Relaxed point defects in LaLuSe3 (Cmcm)

Each is one defect in a periodic cell, named by the atoms that it adds and removes. Nearby atoms may have rearranged, and its site needn't be the most stable one. Unless it was free, the lattice is the bulk crystal's, which may come from another functional.

One interstitial Lu atom (La10Lu11Se30, charge +3), relaxed in r2SCAN+rVV10:
51
Lattice="0 0 9.9612 -10.1399 -6.5288 0 10.1399 -6.5288 0" pbc="T T T"
Se -4.071 -8.426 0.592
Se -0.008 -8.429 0.59
Se 4.067 -8.435 0.591
Se -2.015 -1.894 0.594
Se 2.03 -1.936 0.576
Se -0.194 -11.991 2.493
La -2.088 -9.731 2.488
La 2.028 -9.633 2.489
Lu -8.11 -6.728 2.506
Se 2.028 -5.588 2.49
Se -5.887 -5.46 2.492
Se -2.128 -5.539 2.49
Se 6.185 -5.541 2.49
La -0.055 -3.51 2.491
La 4.113 -3.514 2.491
La -3.993 -3.2 2.487
Se -4.068 -8.428 4.386
Se -0.007 -8.432 4.386
Se 4.066 -8.44 4.386
Se 2.027 -1.952 4.414
Se -2.019 -1.895 4.385
Lu -2.007 -6.571 4.993
Lu 2.032 -6.587 4.988
Lu 6.06 -6.571 4.992
Lu -5.9 -6.543 5.131
Lu 9.96 -6.544 5.131
Se 2.029 -11.335 5.469
Se -2.061 -11.217 5.615
Se -4.021 -4.683 5.614
Se 0.005 -4.732 5.559
Se 4.055 -4.729 5.563
La -4.061 -9.799 7.472
La 0.005 -9.773 7.467
La 4.049 -9.772 7.467
Se -6.192 -7.744 7.474
Se -2.03 -7.648 7.469
Se 2.029 -7.632 7.469
Se 6.087 -7.648 7.469
La 2.028 -3.467 7.47
La -2.017 -3.268 7.473
Se 0.112 -1.214 7.475
Se -2.059 -11.22 9.326
Se -4.022 -4.686 9.327
Se 0.007 -4.735 9.385
Se 4.053 -4.729 9.383
Se 2.029 -11.327 9.451
Lu -5.909 -6.537 9.819
Lu 9.97 -6.541 9.821
Lu -2.011 -6.572 9.947
Lu 6.066 -6.572 9.947
Lu 2.032 -6.59 9.953
